Relaxed structures: amorphous Al74Si26 oxynitride with 43% N

A learned potential made each cell by melting and quenching, and DFT then relaxed it at 0 K.

A cell of the glass, with its volume free (Al30N24O31Si11), relaxed in r2SCAN+rVV10:
96
Lattice="10.2574 0 0 0 10.2574 0 0 0 10.2574" pbc="T T T"
Al 8.215 1.867 0.046
N 1.197 7.657 0.239
Al 8.994 4.708 0.545
Si 1.171 6.011 0.504
N 8.224 7.74 0.523
Al 4.436 8.032 0.515
O 9.507 3.011 0.563
O 5.931 9.398 0.635
Si 5.491 0.768 0.913
Al 4.271 5.247 0.995
N 7.264 4.816 1.115
O 10.009 5.887 1.425
O 5.317 6.724 1.43
N 6.933 1.67 1.496
Al 1.948 8.838 1.462
Al 2.527 1.931 1.602
O 2.396 5.464 1.578
Al 7.034 6.627 1.584
O 1.554 0.343 1.763
N 4.214 1.12 1.897
Al 6.439 3.499 2.017
Al 9.35 7.536 2.06
O 3.484 8.189 2.112
O 9.353 1.002 2.417
O 4.841 4.048 2.436
N 1.718 3.113 2.794
N 0.429 8.617 2.817
Si 0.363 0.081 2.891
Si 7.867 1.414 3.005
N 7.757 7.435 3.111
Si 1.831 4.785 3.223
Al 4.421 0.618 3.607
O 7.34 2.96 3.576
Si 4.265 7.947 3.611
N 5.207 9.298 3.807
N 0.569 5.794 3.924
Al 6.99 8.956 4.014
Al 4.21 3.562 4.061
O 5.271 6.651 4.143
N 7.606 0.368 4.236
O 0.962 0.622 4.311
Al 1.102 7.52 4.303
N 3.023 4.836 4.373
Al 1.513 2.398 4.482
N 3.673 1.864 4.628
Al 7.105 6.568 4.642
N 2.938 7.63 4.61
O 10.086 3.046 4.924
Al 9.813 4.807 5.083
N 8.014 5.105 5.12
Si 7.127 3.705 5.183
Al 3.919 6.107 5.313
N 5.475 4.064 5.352
O 7.164 8.098 5.602
O 0.893 8.446 5.783
Al 7.883 0.79 5.979
Al 0.847 10.158 6.003
O 7.518 2.525 6.247
O 1.693 2.285 6.328
Al 2.862 8.424 6.326
Al 3.31 1.59 6.408
O 2.663 10.183 6.513
N 9.574 0.671 6.64
Al 10.217 2.576 6.731
N 4.577 7.712 6.772
O 10.18 4.483 6.907
O 6.483 0.206 7.023
Si 4.92 4.129 6.959
O 3.635 5.2 6.984
Al 6.169 8.576 7.015
N 4.499 2.547 7.569
O 5.954 4.926 7.902
O 2.333 7.598 7.923
O 9.797 6.985 7.996
Al 6.121 1.607 8.078
Al 3.902 6.628 8.068
Si 9.953 5.389 8.252
Al 9.752 0.427 8.464
O 10.194 2.209 8.524
N 6.917 8.165 8.615
O 0.902 9.714 8.681
Al 8.298 7.031 8.946
O 7.189 2.668 9.067
N 8.442 5.176 9.082
Si 1.823 8.51 9.17
Al 4.003 2.648 9.422
Al 6.735 4.395 9.388
N 0.851 4.938 9.48
O 5.163 1.214 9.622
N 8.365 0.185 9.661
Al 0.809 3.083 9.78
O 3.942 6.509 9.81
Si 7.429 9.055 9.966
O 4.971 3.992 10.13
O 3.141 9.118 10.053
N 2.421 2.473 10.157

A cell of the glass, with its volume free (Al30N24O31Si11), relaxed in r2SCAN+rVV10:
96
Lattice="10.252 0 0 0 10.252 0 0 0 10.252" pbc="T T T"
O 6.167 6.523 0.046
Al 3.529 0.506 0.155
Al 6.567 9.809 0.191
N 2.282 2.719 0.271
Al 0.417 2.818 0.435
Al 2.789 5.677 0.696
Si 0.285 6.993 0.726
N 10.151 1.024 0.821
Al 5.447 5.113 0.927
Al 5.093 7.775 0.905
N 6.736 1.253 1.015
N 9.022 6.291 1.012
N 5.016 3.339 1.129
O 2.265 9.792 1.104
Al 8.486 1.611 1.496
O 9.03 3.291 1.553
N 4.169 6.431 1.843
O 6.324 8.648 1.837
N 3.892 1.222 1.977
Si 5.459 1.924 2.054
Al 2.698 2.794 2.084
Al 8.713 4.93 2.108
O 1.062 7.217 2.136
O 2.492 4.644 2.187
O 6.856 5.049 2.354
Al 0.359 0.932 2.668
Al 3.127 9.948 2.716
N 1.147 2.538 3.038
O 8.841 0.892 3.147
Si 3.362 5.62 3.26
Al 5.899 8.504 3.519
N 6.033 1.901 3.648
O 1.538 10.143 3.583
N 9.786 5.122 3.727
Al 0.588 6.812 3.747
Si 6.078 5.221 3.798
N 4.521 4.549 3.935
N 4.253 9.148 3.87
Si 0.45 3.619 4.112
Al 7.374 0.802 4.17
O 6.077 6.817 4.186
N 2.299 6.305 4.435
O 7.237 9.269 4.451
N 10.193 8.306 4.668
Al 5.385 3.12 4.828
O 9.387 2.957 4.92
Si 1.028 9.491 5.016
N 6.8 4.372 5.106
Al 8.601 4.709 5.192
O 1.434 3.995 5.374
Al 8.547 8.421 5.412
Al 4.121 9.16 5.657
O 0.362 0.51 5.856
O 7.61 1.186 5.907
Si 1.861 5.488 5.882
N 8.178 6.691 5.856
Al 6.323 6.714 6.04
Al 9.313 1.67 6.124
O 2.306 9.329 6.093
O 5.149 7.926 6.417
O 5.15 2.818 6.587
N 0.664 6.332 6.856
N 4.848 0.073 7.036
O 2.652 1.734 7.012
O 8.186 9.168 7.046
Al 6.81 0.085 7.148
Al 6.711 4.079 7.142
N 8.714 4.562 7.079
O 2.924 5.325 7.137
Si 9.232 6.185 7.136
Al 1.568 0.376 7.392
Si 4.209 1.665 7.413
O 5.827 5.6 7.353
O 9.529 2.071 7.745
Al 4.298 5.855 8.132
Al 1.813 6.481 8.283
Si 8.928 3.437 8.383
O 3.41 7.421 8.377
Al 4.078 9.072 8.428
O 0.236 9.944 8.395
O 8.859 6.992 8.513
Al 9.094 8.864 8.65
O 6.925 0.551 8.817
N 7.251 3.387 8.765
O 2.597 10.12 8.879
N 4.512 1.963 9.108
O 10.014 3.854 9.468
Al 6.367 2.062 9.558
N 4.032 4.93 9.696
O 7.778 8.708 9.856
Si 3.828 3.26 10.029
N 1.407 6.215 9.986
Al 7.871 6.959 10.09
N 4.806 9.28 10.094
O -0.001 8.442 10.24
Al 0.906 9.941 10.159

A cell of the glass, with its volume free (Al33N25O34Si11), relaxed in r2SCAN+rVV10:
103
Lattice="10.5146 0 0 0 10.5146 0 0 0 10.5146" pbc="T T T"
Al 8.506 5.702 0.129
O 5.386 2.819 0.198
O 10.473 5.642 0.438
Si 1.617 2.044 0.48
Al 6.373 7.123 0.516
N 0.103 2.873 0.648
N 6.683 5.236 0.628
N 9.021 10.037 0.599
O 4.208 0.323 0.724
Si 7.627 0.51 0.652
O 4.03 5.283 0.861
N 8.011 2.165 1.075
Si 0.285 4.41 1.544
N 1.335 9.196 1.543
Al 6.419 3.045 1.675
O 2.31 2.085 1.935
O 1.748 4.897 1.907
O 8.645 6.144 1.935
Al 10.186 9.76 2.002
O 6.734 10.372 1.967
Al 9.517 2.299 2.168
Si 3.213 5.444 2.201
Al 4.93 0.288 2.253
N 6.271 7.552 2.368
Al 7.094 5.751 2.73
Al 7.406 8.987 2.795
O 10.035 0.771 2.935
N 5.216 2.016 2.886
N 9.923 3.924 2.936
O 9.13 8.647 2.915
Al 2.317 8.755 2.923
Al 3.494 2.606 3.088
N 3.161 6.902 3.132
O 6.708 4.069 3.231
Al 9.362 6.921 3.336
Al 4.723 7.899 3.336
N 4.001 9.609 3.328
O 3.686 4.4 3.433
O 0.413 6.856 3.975
Al 6.151 2.697 4.332
N 7.918 6.459 4.449
N 1.43 9.616 4.438
O 7.552 1.651 4.548
Al 0.152 0.519 4.604
O 2.978 1.734 4.614
O 7.217 9.42 4.564
Al 10.428 3.898 4.687
Al 2.762 5.741 4.747
Al 3.104 10.416 4.774
O 1.586 4.419 4.94
O 5.162 7.651 5.024
Al 0.859 8.001 5.21
N 0.355 2.179 5.331
Al 6.92 7.75 5.256
Si 7.659 0.303 5.471
Al 2.003 2.823 5.652
N 9.315 0.205 5.921
O 5.158 2.661 5.922
Al 8.011 5.337 5.898
O 2.16 7.059 5.884
N 9.393 4.151 6.316
O 6.434 4.951 6.333
O 3.597 5.187 6.302
O 10.232 8.275 6.444
N 3.879 10.087 6.435
Al 4.817 8.479 6.56
Al 9.602 2.172 6.69
N 6.703 0.428 6.827
Al 5.031 1.051 6.846
Al 4.986 4.256 6.778
O 6.565 8.065 6.98
Si 10.068 9.71 7.156
O 2.353 3.048 7.323
O 8.608 6.352 7.324
Al 2.531 6.215 7.391
O 1.023 10.379 7.472
O 4.001 7.432 7.695
Si 9.595 5.063 7.822
O 0.632 5.711 8.04
Al 2.738 10.384 7.974
Al 7.856 7.751 8.115
Al 7.767 0.504 8.326
N 8.803 9.386 8.32
N 4.044 1.343 8.442
N 9.094 1.771 8.369
Si 3.289 2.853 8.599
O 4.49 4.09 8.572
N 8.904 4.523 9.244
O 2.556 6.482 9.293
Si 3.666 7.756 9.28
N 2.849 9.19 9.379
Al 0.799 6.556 9.676
N 6.706 0.415 9.785
Al 9.145 2.807 9.849
N 0.293 8.312 9.804
Si 9.189 8.824 9.936
Al 5.066 1.134 10.023
O 2.497 3.001 9.981
N 7.994 7.486 9.989
O 4.988 7.548 10.115
O 1.33 0.617 10.243
Al 5.173 4.511 10.314
Si 1.508 9.461 10.409
